Relaxed structures from a DFT study of these cases:
- the reaction NH2* + EtOH → OEt* + NH3 (EtOH = ethanol) on AlN(0001), with NH2 on three in four of the top Al atoms and NH3 on the rest
- ethanol adsorbed on AlN(0001), with NH2 on three in four of the top Al atoms and NH3 on the rest

They can include metastable forms and reference structures, such as a clean host or a free molecule. Learned potentials proposed many of the starting structures, and made any amorphous part.

A slab (Al48C2H42N60O), relaxed in r2SCAN+rVV10 with the first 57 atoms held:
153
Lattice="10.7517 0 0 -5.3759 9.3113 0 0 0 30" pbc="T T F"
H 1.787 0.009 6
H -0.886 1.552 6
H 1.786 3.095 6
H 7.163 3.113 6
H 4.49 4.656 6
H 1.787 6.216 6
H 7.163 6.199 6
H -0.885 7.759 6
H 1.787 9.303 6
N 7.169 0.002 7.022
N 4.48 1.552 7.023
N 9.854 1.552 7.022
N 1.793 3.106 7.022
N 7.169 3.103 7.022
N -0.896 4.656 7.023
N 4.478 4.656 7.022
N -3.583 6.209 7.023
N 1.793 6.206 7.022
N -0.897 7.76 7.023
N 4.48 7.759 7.023
N -3.583 9.31 7.023
Al 3.621 0.063 7.587
Al 0.896 1.552 7.617
Al 6.199 1.552 7.587
Al 3.62 3.04 7.587
Al -1.755 3.167 7.587
Al 0.823 4.656 7.587
Al 6.272 4.656 7.617
Al -1.755 6.144 7.587
Al 3.62 6.271 7.587
Al 0.896 7.76 7.617
Al 6.199 7.759 7.587
Al 3.621 9.248 7.587
N 3.584 0 9.482
N 8.96 0 9.482
N 0.896 1.552 9.482
N 6.272 1.552 9.482
N -1.792 3.104 9.482
N 3.584 3.104 9.482
N 0.896 4.656 9.482
N 6.272 4.656 9.482
N -1.792 6.208 9.482
N 3.584 6.208 9.482
N -4.48 7.759 9.482
N 0.896 7.759 9.482
Al 1.792 0 10.07
Al 7.168 0 10.07
Al -0.896 1.552 10.07
Al 4.48 1.552 10.07
Al 1.792 3.104 10.07
Al 7.168 3.104 10.07
Al -0.896 4.656 10.07
Al 4.48 4.656 10.07
Al -3.584 6.208 10.07
Al 1.792 6.208 10.07
Al -0.896 7.759 10.07
Al 4.48 7.759 10.07
N 1.79 0.007 11.946
N 7.163 6.203 11.946
N -0.89 7.757 11.946
N -0.892 1.548 11.951
N 4.48 1.554 11.958
N 1.787 3.103 11.95
N 7.168 3.108 11.951
N -0.895 4.654 11.958
N 4.483 4.653 11.951
N 1.794 6.213 11.951
N 4.478 7.759 11.958
N 1.788 9.31 11.952
Al 8.954 0.003 12.568
Al 0.895 1.554 12.583
Al 6.278 1.556 12.567
Al 3.576 3.108 12.567
Al 8.959 3.095 12.564
Al 0.904 4.661 12.565
Al 6.271 4.655 12.583
Al -1.798 6.212 12.552
Al 3.585 6.2 12.569
Al -4.474 7.762 12.554
Al 0.898 7.759 12.582
Al -1.793 9.305 12.553
N -1.785 3.093 14.447
N 0.903 4.674 14.449
N -1.803 6.211 14.428
N -4.47 7.767 14.429
N -1.79 9.3 14.429
N 0.896 1.555 14.461
N 6.275 1.563 14.452
N 3.565 3.101 14.451
N 6.271 4.655 14.462
N 3.596 6.194 14.454
N 0.896 7.759 14.461
N 3.572 9.308 14.453
Al 4.474 1.547 14.969
Al -0.898 4.66 14.959
Al 4.489 7.758 14.974
Al 1.799 0.005 15.063
Al 7.155 0.005 15.091
Al 9.858 1.538 15.09
Al 1.769 3.112 15.088
Al 7.178 3.113 15.089
Al 4.485 4.633 15.086
Al 1.807 6.224 15.089
Al 7.16 6.213 15.065
Al -0.898 7.748 15.057
N 7.001 0.048 16.934
N 1.875 0.09 16.926
N 9.884 1.386 16.933
N 4.422 1.502 16.903
N 1.586 3.168 16.927
N 7.299 3.218 16.933
N 4.539 4.45 16.929
N -0.948 4.721 16.884
N 7.053 6.242 16.926
N 1.948 6.356 16.927
N -0.877 7.707 16.934
N 4.582 7.755 16.906
H 1.041 0.582 17.244
H 5.212 0.935 17.231
H 3.525 1.064 17.192
H 4.512 2.464 17.247
H -1.849 4.322 17.186
H -0.886 5.7 17.193
H 5.414 7.193 17.184
H -0.038 8.239 17.183
H 4.696 8.729 17.214
H -0.174 4.172 17.269
H 7.084 5.28 17.26
H 3.711 7.367 17.28
H -1.638 8.274 17.299
H 7.168 0.903 17.441
H 9.054 1.091 17.425
H 7.947 2.619 17.423
H 1.766 4.04 17.406
H 3.68 4.22 17.409
H 2.624 5.757 17.38
H -2.912 6.686 17.386
H -3.568 8.5 17.387
H -0.36 2.073 17.475
H 1.882 2.403 17.518
H 6.445 3.323 17.466
H 5.068 5.097 17.498
H 1.954 8.564 17.467
H 1.157 6.449 17.55
H -0.601 6.962 18.68
H -2.168 5.444 19.474
O -0.37 6.492 19.508
H -2.71 7.898 19.634
C -1.589 6.114 20.129
C -2.436 7.313 20.516
H -1.315 5.538 21.015
H -3.359 6.995 21.006
H -1.885 7.964 21.196

A slab (Al48C2H42N60O), relaxed in r2SCAN+rVV10 with the first 57 atoms held:
153
Lattice="10.7517 0 0 -5.3759 9.3113 0 0 0 30" pbc="T T F"
H 1.787 0.009 6
H -0.886 1.552 6
H 1.786 3.095 6
H 7.163 3.113 6
H 4.49 4.656 6
H 1.787 6.216 6
H 7.163 6.199 6
H -0.885 7.759 6
H 1.787 9.303 6
N 7.169 0.002 7.022
N 4.48 1.552 7.023
N 9.854 1.552 7.022
N 1.793 3.106 7.022
N 7.169 3.103 7.022
N -0.896 4.656 7.023
N 4.478 4.656 7.022
N -3.583 6.209 7.023
N 1.793 6.206 7.022
N -0.897 7.76 7.023
N 4.48 7.759 7.023
N -3.583 9.31 7.023
Al 3.621 0.063 7.587
Al 0.896 1.552 7.617
Al 6.199 1.552 7.587
Al 3.62 3.04 7.587
Al -1.755 3.167 7.587
Al 0.823 4.656 7.587
Al 6.272 4.656 7.617
Al -1.755 6.144 7.587
Al 3.62 6.271 7.587
Al 0.896 7.76 7.617
Al 6.199 7.759 7.587
Al 3.621 9.248 7.587
N 3.584 0 9.482
N 8.96 0 9.482
N 0.896 1.552 9.482
N 6.272 1.552 9.482
N -1.792 3.104 9.482
N 3.584 3.104 9.482
N 0.896 4.656 9.482
N 6.272 4.656 9.482
N -1.792 6.208 9.482
N 3.584 6.208 9.482
N -4.48 7.759 9.482
N 0.896 7.759 9.482
Al 1.792 0 10.07
Al 7.168 0 10.07
Al -0.896 1.552 10.07
Al 4.48 1.552 10.07
Al 1.792 3.104 10.07
Al 7.168 3.104 10.07
Al -0.896 4.656 10.07
Al 4.48 4.656 10.07
Al -3.584 6.208 10.07
Al 1.792 6.208 10.07
Al -0.896 7.759 10.07
Al 4.48 7.759 10.07
N 1.79 0.007 11.946
N 7.162 6.203 11.946
N -0.89 7.757 11.946
N -0.892 1.548 11.951
N 4.48 1.554 11.958
N 1.787 3.103 11.95
N 7.168 3.109 11.951
N -0.895 4.654 11.958
N 4.483 4.653 11.951
N 1.794 6.213 11.951
N 4.478 7.759 11.958
N 1.788 9.31 11.951
Al 8.954 0.003 12.568
Al 0.896 1.554 12.583
Al 6.278 1.556 12.565
Al 3.575 3.108 12.566
Al 8.96 3.095 12.565
Al 0.903 4.661 12.566
Al 6.271 4.655 12.583
Al -1.798 6.211 12.552
Al 3.586 6.2 12.569
Al -4.474 7.763 12.555
Al 0.898 7.759 12.58
Al -1.793 9.305 12.552
N 6.274 1.563 14.448
N -1.785 3.092 14.448
N 0.901 4.675 14.45
N -1.803 6.21 14.428
N -4.47 7.768 14.431
N -1.79 9.299 14.427
N 0.897 1.555 14.463
N 3.565 3.101 14.45
N 6.271 4.655 14.463
N 3.597 6.195 14.454
N 0.896 7.759 14.459
N 3.573 9.308 14.452
Al 4.474 1.547 14.965
Al -0.899 4.659 14.962
Al 4.489 7.758 14.975
Al 1.801 0.005 15.066
Al 7.154 0.006 15.085
Al 9.859 1.538 15.09
Al 1.769 3.113 15.089
Al 7.178 3.111 15.089
Al 4.486 4.633 15.086
Al 1.807 6.226 15.087
Al 7.16 6.213 15.068
Al -0.898 7.747 15.052
N 6.998 0.038 16.931
N 1.885 0.098 16.929
N 9.891 1.387 16.932
N 4.429 1.498 16.898
N 1.589 3.172 16.929
N 7.295 3.209 16.931
N 4.536 4.446 16.929
N -0.954 4.73 16.889
N 7.046 6.235 16.927
N 1.967 6.35 16.925
N -0.869 7.697 16.929
N 4.586 7.759 16.907
H 1.049 0.587 17.246
H 5.222 0.93 17.218
H 3.53 1.059 17.186
H 4.521 2.458 17.246
H -1.853 4.334 17.196
H -0.9 5.717 17.179
H 5.418 7.192 17.181
H -0.03 8.237 17.166
H 4.707 8.733 17.212
H -0.181 4.192 17.286
H 7.074 5.272 17.258
H 2.673 5.75 17.329
H 3.717 7.375 17.287
H -1.631 8.25 17.31
H 7.19 0.882 17.447
H 9.063 1.1 17.433
H 7.95 2.625 17.428
H 1.763 4.046 17.405
H 3.682 4.197 17.408
H -2.935 6.682 17.411
H -3.543 8.517 17.407
H 1.96 8.538 17.435
H -0.35 2.079 17.466
H 1.886 2.41 17.522
H 6.444 3.321 17.467
H 5.062 5.09 17.505
H 1.185 6.374 17.568
H -0.497 6.939 18.641
O -0.14 6.504 19.445
H -0.475 9.224 19.523
H 1.537 7.726 19.586
C 0.624 7.471 20.149
C -0.165 8.732 20.449
H 5.813 0.13 21.021
H -1.062 8.494 21.024
H 0.943 6.991 21.077

A slab (Al48C2H42N60O), relaxed in r2SCAN+rVV10 with the first 57 atoms held:
153
Lattice="10.7517 0 0 -5.3759 9.3113 0 0 0 30" pbc="T T F"
H 1.787 0.009 6
H -0.886 1.552 6
H 1.786 3.095 6
H 7.163 3.113 6
H 4.49 4.656 6
H 1.787 6.216 6
H 7.163 6.199 6
H -0.885 7.759 6
H 1.787 9.303 6
N 7.169 0.002 7.022
N 4.48 1.552 7.023
N 9.854 1.552 7.022
N 1.793 3.106 7.022
N 7.169 3.103 7.022
N -0.896 4.656 7.023
N 4.478 4.656 7.022
N -3.583 6.209 7.023
N 1.793 6.206 7.022
N -0.897 7.76 7.023
N 4.48 7.759 7.023
N -3.583 9.31 7.023
Al 3.621 0.063 7.587
Al 0.896 1.552 7.617
Al 6.199 1.552 7.587
Al 3.62 3.04 7.587
Al -1.755 3.167 7.587
Al 0.823 4.656 7.587
Al 6.272 4.656 7.617
Al -1.755 6.144 7.587
Al 3.62 6.271 7.587
Al 0.896 7.76 7.617
Al 6.199 7.759 7.587
Al 3.621 9.248 7.587
N 3.584 0 9.482
N 8.96 0 9.482
N 0.896 1.552 9.482
N 6.272 1.552 9.482
N -1.792 3.104 9.482
N 3.584 3.104 9.482
N 0.896 4.656 9.482
N 6.272 4.656 9.482
N -1.792 6.208 9.482
N 3.584 6.208 9.482
N -4.48 7.759 9.482
N 0.896 7.759 9.482
Al 1.792 0 10.07
Al 7.168 0 10.07
Al -0.896 1.552 10.07
Al 4.48 1.552 10.07
Al 1.792 3.104 10.07
Al 7.168 3.104 10.07
Al -0.896 4.656 10.07
Al 4.48 4.656 10.07
Al -3.584 6.208 10.07
Al 1.792 6.208 10.07
Al -0.896 7.759 10.07
Al 4.48 7.759 10.07
N 1.791 0.007 11.946
N 7.163 6.203 11.946
N -0.889 7.757 11.946
N -0.893 1.549 11.951
N 4.481 1.554 11.958
N 1.787 3.103 11.951
N 7.169 3.109 11.951
N -0.894 4.655 11.958
N 4.483 4.652 11.95
N 1.793 6.212 11.951
N 4.478 7.758 11.958
N 1.788 9.309 11.951
Al 8.954 0.003 12.565
Al 0.895 1.554 12.58
Al 6.28 1.556 12.565
Al 3.576 3.108 12.566
Al 8.96 3.098 12.567
Al 0.902 4.661 12.569
Al 6.27 4.654 12.583
Al -1.798 6.212 12.555
Al 3.585 6.198 12.566
Al -4.474 7.762 12.552
Al 0.898 7.759 12.583
Al -1.791 9.304 12.551
N 6.279 1.564 14.447
N -1.804 6.212 14.431
N -4.47 7.768 14.428
N -1.788 9.3 14.427
N 3.573 9.308 14.449
N 0.896 1.552 14.459
N -1.783 3.096 14.452
N 3.565 3.099 14.45
N 0.901 4.673 14.454
N 6.269 4.655 14.462
N 3.596 6.192 14.45
N 0.897 7.759 14.463
Al 4.479 1.548 14.961
Al -0.899 4.664 14.974
Al 4.488 7.757 14.966
Al 1.805 0.005 15.052
Al 7.157 0.005 15.088
Al 9.858 1.538 15.086
Al 1.769 3.107 15.089
Al 7.178 3.113 15.09
Al 4.484 4.632 15.09
Al 1.809 6.224 15.086
Al 7.159 6.212 15.065
Al -0.896 7.75 15.068
N 1.835 0.054 16.929
N 7.012 0.057 16.931
N 9.908 1.386 16.931
N 4.444 1.461 16.887
N 1.58 3.184 16.926
N 7.292 3.216 16.933
N 4.522 4.445 16.929
N -0.95 4.749 16.905
N 7.037 6.236 16.927
N 1.948 6.362 16.929
N -0.858 7.639 16.927
N 4.553 7.741 16.899
H 0.949 0.511 17.169
H 5.237 0.88 17.194
H 3.562 1.012 17.173
H -1.855 4.368 17.21
H 7.03 5.268 17.245
H -0.872 5.752 17.18
H 5.381 7.18 17.186
H 3.673 7.34 17.243
H 4.649 8.71 17.222
H 4.521 2.399 17.288
H 1.744 4.096 17.331
H -0.185 4.185 17.285
H -0.038 8.146 17.258
H -3.639 8.428 17.308
H 7.19 0.917 17.427
H 9.082 1.128 17.448
H -0.309 2.083 17.436
H 7.956 2.646 17.434
H 3.68 4.151 17.405
H 2.588 5.742 17.405
H -2.917 6.637 17.406
H -1.63 8.08 17.414
H 6.437 3.312 17.465
H 5.032 5.081 17.526
H 1.127 6.495 17.505
H 1.967 8.577 17.467
H 1.947 2.496 17.573
H 2.326 0.754 18.634
O 2.524 1.285 19.435
H 0.581 2 19.627
H -4.913 8.805 19.609
C 1.318 1.394 20.177
C 0.723 0.041 20.519
H 10.566 0.153 21.114
H 1.568 1.943 21.087
H -3.938 8.751 21.083

A slab (Al48C2H42N60O), relaxed in r2SCAN+rVV10 with the first 57 atoms held:
153
Lattice="10.7517 0 0 -5.3759 9.3113 0 0 0 30" pbc="T T F"
H 1.787 0.009 6
H -0.886 1.552 6
H 1.786 3.095 6
H 7.163 3.113 6
H 4.49 4.656 6
H 1.787 6.216 6
H 7.163 6.199 6
H -0.885 7.759 6
H 1.787 9.303 6
N 7.169 0.002 7.022
N 4.48 1.552 7.023
N 9.854 1.552 7.022
N 1.793 3.106 7.022
N 7.169 3.103 7.022
N -0.896 4.656 7.023
N 4.478 4.656 7.022
N -3.583 6.209 7.023
N 1.793 6.206 7.022
N -0.897 7.76 7.023
N 4.48 7.759 7.023
N -3.583 9.31 7.023
Al 3.621 0.063 7.587
Al 0.896 1.552 7.617
Al 6.199 1.552 7.587
Al 3.62 3.04 7.587
Al -1.755 3.167 7.587
Al 0.823 4.656 7.587
Al 6.272 4.656 7.617
Al -1.755 6.144 7.587
Al 3.62 6.271 7.587
Al 0.896 7.76 7.617
Al 6.199 7.759 7.587
Al 3.621 9.248 7.587
N 3.584 0 9.482
N 8.96 0 9.482
N 0.896 1.552 9.482
N 6.272 1.552 9.482
N -1.792 3.104 9.482
N 3.584 3.104 9.482
N 0.896 4.656 9.482
N 6.272 4.656 9.482
N -1.792 6.208 9.482
N 3.584 6.208 9.482
N -4.48 7.759 9.482
N 0.896 7.759 9.482
Al 1.792 0 10.07
Al 7.168 0 10.07
Al -0.896 1.552 10.07
Al 4.48 1.552 10.07
Al 1.792 3.104 10.07
Al 7.168 3.104 10.07
Al -0.896 4.656 10.07
Al 4.48 4.656 10.07
Al -3.584 6.208 10.07
Al 1.792 6.208 10.07
Al -0.896 7.759 10.07
Al 4.48 7.759 10.07
N 1.791 0.007 11.946
N 7.163 6.203 11.946
N -0.89 7.757 11.946
N -0.892 1.548 11.951
N 4.48 1.554 11.958
N 1.787 3.103 11.95
N 7.168 3.109 11.951
N -0.895 4.654 11.958
N 4.483 4.652 11.951
N 1.794 6.213 11.951
N 4.479 7.759 11.958
N 1.788 9.31 11.952
Al 8.954 0.003 12.567
Al 0.896 1.554 12.584
Al 6.278 1.556 12.565
Al 3.575 3.108 12.567
Al 8.959 3.095 12.564
Al 0.904 4.661 12.565
Al 6.271 4.655 12.583
Al -1.798 6.211 12.553
Al 3.586 6.2 12.568
Al -4.474 7.763 12.555
Al 0.897 7.759 12.581
Al -1.793 9.304 12.553
N 6.274 1.563 14.448
N -1.785 3.092 14.446
N 0.902 4.674 14.449
N -1.803 6.21 14.429
N -4.469 7.768 14.43
N -1.789 9.298 14.43
N 0.897 1.556 14.463
N 3.565 3.101 14.451
N 6.271 4.655 14.462
N 3.598 6.194 14.452
N 0.893 7.76 14.46
N 3.573 9.307 14.451
Al 4.475 1.546 14.966
Al -0.899 4.658 14.96
Al 4.489 7.758 14.974
Al 1.8 0.006 15.065
Al 7.154 0.006 15.084
Al 9.859 1.538 15.089
Al 1.77 3.114 15.091
Al 7.178 3.111 15.088
Al 4.486 4.633 15.086
Al 1.806 6.227 15.084
Al 7.16 6.213 15.067
Al -0.899 7.746 15.06
N 7.001 0.033 16.929
N 1.882 0.099 16.927
N 9.892 1.388 16.932
N 4.431 1.494 16.899
N 1.592 3.173 16.931
N 7.296 3.209 16.93
N 4.537 4.445 16.93
N -0.957 4.733 16.885
N 7.045 6.236 16.927
N 1.979 6.35 16.919
N -0.877 7.693 16.942
N 4.588 7.758 16.905
H 1.045 0.587 17.243
H 5.221 0.922 17.219
H 3.53 1.059 17.186
H 4.526 2.453 17.247
H -1.856 4.335 17.191
H -0.908 5.721 17.17
H 5.421 7.192 17.178
H -0.03 8.214 17.186
H 4.708 8.733 17.21
H -0.184 4.201 17.291
H 7.075 5.274 17.258
H 2.694 5.74 17.293
H 3.718 7.374 17.284
H -1.631 8.263 17.315
H 7.2 0.875 17.449
H 9.066 1.101 17.434
H 7.952 2.624 17.425
H 1.757 4.045 17.413
H 3.686 4.186 17.41
H -2.931 6.683 17.403
H -3.546 8.518 17.404
H 1.967 8.529 17.423
H -0.349 2.083 17.462
H 1.884 2.408 17.524
H 6.446 3.319 17.466
H 5.063 5.087 17.508
H 1.208 6.348 17.577
H -0.497 6.874 18.668
O -0.044 6.372 19.375
H 1.038 8.136 19.542
H 2.565 6.215 19.931
C 0.712 7.288 20.16
C 1.912 6.568 20.732
H 0.091 7.692 20.97
H 1.59 5.704 21.316
H 2.489 7.228 21.381

A slab (Al48C2H42N60O), relaxed in r2SCAN+rVV10 with the first 57 atoms held:
153
Lattice="10.7517 0 0 -5.3759 9.3113 0 0 0 30" pbc="T T F"
H 1.787 0.009 6
H -0.886 1.552 6
H 1.786 3.095 6
H 7.163 3.113 6
H 4.49 4.656 6
H 1.787 6.216 6
H 7.163 6.199 6
H -0.885 7.759 6
H 1.787 9.303 6
N 7.169 0.002 7.022
N 4.48 1.552 7.023
N 9.854 1.552 7.022
N 1.793 3.106 7.022
N 7.169 3.103 7.022
N -0.896 4.656 7.023
N 4.478 4.656 7.022
N -3.583 6.209 7.023
N 1.793 6.206 7.022
N -0.897 7.76 7.023
N 4.48 7.759 7.023
N -3.583 9.31 7.023
Al 3.621 0.063 7.587
Al 0.896 1.552 7.617
Al 6.199 1.552 7.587
Al 3.62 3.04 7.587
Al -1.755 3.167 7.587
Al 0.823 4.656 7.587
Al 6.272 4.656 7.617
Al -1.755 6.144 7.587
Al 3.62 6.271 7.587
Al 0.896 7.76 7.617
Al 6.199 7.759 7.587
Al 3.621 9.248 7.587
N 3.584 0 9.482
N 8.96 0 9.482
N 0.896 1.552 9.482
N 6.272 1.552 9.482
N -1.792 3.104 9.482
N 3.584 3.104 9.482
N 0.896 4.656 9.482
N 6.272 4.656 9.482
N -1.792 6.208 9.482
N 3.584 6.208 9.482
N -4.48 7.759 9.482
N 0.896 7.759 9.482
Al 1.792 0 10.07
Al 7.168 0 10.07
Al -0.896 1.552 10.07
Al 4.48 1.552 10.07
Al 1.792 3.104 10.07
Al 7.168 3.104 10.07
Al -0.896 4.656 10.07
Al 4.48 4.656 10.07
Al -3.584 6.208 10.07
Al 1.792 6.208 10.07
Al -0.896 7.759 10.07
Al 4.48 7.759 10.07
N 1.792 0.006 11.945
N 7.168 3.11 11.95
N 7.162 6.203 11.947
N -0.89 7.756 11.946
N 1.787 9.309 11.949
N -0.891 1.55 11.95
N 4.48 1.554 11.958
N 1.788 3.104 11.952
N -0.895 4.655 11.958
N 4.484 4.652 11.953
N 1.793 6.212 11.952
N 4.479 7.758 11.956
Al 8.953 0.003 12.559
Al 0.898 1.553 12.579
Al 6.278 1.557 12.562
Al 3.577 3.108 12.568
Al 8.959 3.097 12.564
Al 0.902 4.661 12.569
Al 6.272 4.654 12.587
Al -1.799 6.211 12.556
Al 3.585 6.2 12.567
Al -4.474 7.762 12.554
Al 0.897 7.758 12.583
Al -1.791 9.304 12.555
N 6.276 1.565 14.442
N -1.785 3.093 14.447
N -1.807 6.21 14.432
N -4.472 7.77 14.43
N -1.787 9.299 14.431
N 3.572 9.31 14.439
N 0.902 1.553 14.456
N 3.567 3.101 14.456
N 0.899 4.672 14.456
N 6.271 4.652 14.468
N 3.595 6.197 14.454
N 0.897 7.757 14.461
Al 4.479 1.546 14.97
Al -0.904 4.66 14.973
Al 4.486 7.764 14.968
Al 1.804 0.006 15.065
Al 7.155 0.01 15.077
Al 9.862 1.536 15.068
Al 1.771 3.11 15.086
Al 7.182 3.105 15.097
Al 4.484 4.637 15.087
Al 1.806 6.223 15.087
Al 7.156 6.214 15.07
Al -0.897 7.747 15.068
N 7.003 0.007 16.916
N 1.881 0.1 16.927
N 9.914 1.4 16.919
N 4.459 1.457 16.901
N 1.592 3.159 16.931
N 7.232 3.235 16.941
N 4.509 4.472 16.933
N -0.979 4.724 16.906
N 1.931 6.343 16.936
N 7.028 6.253 16.931
N -0.868 7.627 16.93
N 4.559 7.794 16.902
H 5.272 0.88 17.174
H 3.569 1.003 17.189
H -1.879 4.305 17.192
H -0.932 5.724 17.189
H 5.402 7.256 17.191
H 4.635 8.787 17.183
H 1.04 0.571 17.255
H -0.271 2.132 17.338
H 4.552 2.397 17.292
H 6.324 3.47 17.332
H -0.202 4.185 17.294
H 7.037 5.293 17.27
H 3.698 7.386 17.274
H -0.042 8.125 17.26
H 1.914 8.439 17.334
H 9.018 1.381 17.379
H 1.772 4.037 17.397
H 3.661 4.166 17.387
H 2.593 5.736 17.397
H -2.928 6.674 17.396
H -1.633 8.105 17.392
H -3.533 8.509 17.388
H 7.306 0.757 17.517
H 1.932 2.401 17.509
H 4.977 5.15 17.519
H 1.098 6.423 17.504
H 7.686 2.61 17.589
H 9.283 1.008 19.358
H 5.821 0.537 19.518
O 8.371 1.212 19.594
H 2.528 8.493 19.552
C 7.795 0.055 20.209
C 6.335 0.342 20.46
H 0.48 8.799 20.941
H 6.223 1.215 21.105
H 2.937 9.147 21.151

A slab (Al48C2H42N60O), relaxed in r2SCAN+rVV10 with the first 57 atoms held:
153
Lattice="10.7517 0 0 -5.3759 9.3113 0 0 0 30" pbc="T T F"
H 1.787 0.009 6
H -0.886 1.552 6
H 1.786 3.095 6
H 7.163 3.113 6
H 4.49 4.656 6
H 1.787 6.216 6
H 7.163 6.199 6
H -0.885 7.759 6
H 1.787 9.303 6
N 7.169 0.002 7.022
N 4.48 1.552 7.023
N 9.854 1.552 7.022
N 1.793 3.106 7.022
N 7.169 3.103 7.022
N -0.896 4.656 7.023
N 4.478 4.656 7.022
N -3.583 6.209 7.023
N 1.793 6.206 7.022
N -0.897 7.76 7.023
N 4.48 7.759 7.023
N -3.583 9.31 7.023
Al 3.621 0.063 7.587
Al 0.896 1.552 7.617
Al 6.199 1.552 7.587
Al 3.62 3.04 7.587
Al -1.755 3.167 7.587
Al 0.823 4.656 7.587
Al 6.272 4.656 7.617
Al -1.755 6.144 7.587
Al 3.62 6.271 7.587
Al 0.896 7.76 7.617
Al 6.199 7.759 7.587
Al 3.621 9.248 7.587
N 3.584 0 9.482
N 8.96 0 9.482
N 0.896 1.552 9.482
N 6.272 1.552 9.482
N -1.792 3.104 9.482
N 3.584 3.104 9.482
N 0.896 4.656 9.482
N 6.272 4.656 9.482
N -1.792 6.208 9.482
N 3.584 6.208 9.482
N -4.48 7.759 9.482
N 0.896 7.759 9.482
Al 1.792 0 10.07
Al 7.168 0 10.07
Al -0.896 1.552 10.07
Al 4.48 1.552 10.07
Al 1.792 3.104 10.07
Al 7.168 3.104 10.07
Al -0.896 4.656 10.07
Al 4.48 4.656 10.07
Al -3.584 6.208 10.07
Al 1.792 6.208 10.07
Al -0.896 7.759 10.07
Al 4.48 7.759 10.07
N 1.791 0.007 11.946
N 7.163 6.203 11.946
N -0.89 7.757 11.946
N -0.892 1.548 11.951
N 4.48 1.554 11.957
N 1.787 3.103 11.951
N 7.168 3.109 11.95
N -0.895 4.654 11.958
N 4.483 4.653 11.951
N 1.794 6.213 11.951
N 4.478 7.758 11.958
N 1.788 9.309 11.951
Al 8.955 0.003 12.566
Al 0.896 1.554 12.583
Al 6.277 1.556 12.564
Al 3.575 3.108 12.566
Al 8.959 3.095 12.564
Al 0.904 4.662 12.567
Al 6.271 4.655 12.583
Al -1.798 6.212 12.553
Al 3.585 6.2 12.569
Al -4.473 7.762 12.555
Al 0.897 7.759 12.582
Al -1.793 9.305 12.553
N 6.274 1.564 14.448
N -1.785 3.092 14.446
N 3.565 3.101 14.449
N -1.803 6.211 14.43
N -4.47 7.768 14.43
N -1.79 9.299 14.429
N 0.897 1.555 14.462
N 0.903 4.675 14.451
N 6.271 4.656 14.463
N 3.595 6.194 14.454
N 0.894 7.759 14.461
N 3.573 9.308 14.451
Al 4.474 1.548 14.965
Al -0.898 4.658 14.96
Al 4.489 7.758 14.973
Al 1.801 0.006 15.065
Al 7.155 0.005 15.083
Al 9.858 1.538 15.09
Al 1.77 3.112 15.089
Al 7.178 3.112 15.088
Al 4.485 4.634 15.085
Al 1.806 6.226 15.091
Al 7.16 6.213 15.069
Al -0.899 7.748 15.059
N 1.882 0.094 16.927
N 6.999 0.051 16.926
N 9.892 1.391 16.933
N 4.428 1.502 16.899
N 1.593 3.173 16.928
N 7.29 3.212 16.93
N 4.535 4.448 16.929
N -0.957 4.727 16.883
N 7.049 6.241 16.929
N 1.959 6.358 16.929
N -0.878 7.707 16.939
N 4.584 7.762 16.905
H 1.05 0.589 17.246
H 5.223 0.936 17.219
H 3.531 1.062 17.188
H 4.518 2.465 17.243
H -1.856 4.333 17.192
H -0.906 5.709 17.179
H 5.417 7.199 17.182
H -0.034 8.235 17.181
H 4.698 8.738 17.209
H -0.187 4.192 17.29
H 7.074 5.28 17.263
H 3.713 7.374 17.278
H -1.636 8.279 17.301
H 7.19 0.91 17.42
H 9.065 1.116 17.44
H 7.945 2.636 17.436
H 1.75 4.052 17.401
H 3.673 4.211 17.401
H 2.647 5.755 17.357
H -2.923 6.683 17.404
H -3.559 8.508 17.395
H -0.339 2.082 17.458
H 1.898 2.417 17.526
H 6.438 3.33 17.462
H 5.057 5.098 17.501
H 1.968 8.568 17.451
H 1.181 6.435 17.572
H -0.599 6.895 18.653
O -0.319 6.342 19.414
H 0.641 8.921 19.552
H 1.863 7.76 20.091
C 0.913 8.231 20.356
C -0.161 7.177 20.551
H -1.115 7.657 20.809
H 1.057 8.815 21.268
H 0.102 6.515 21.379
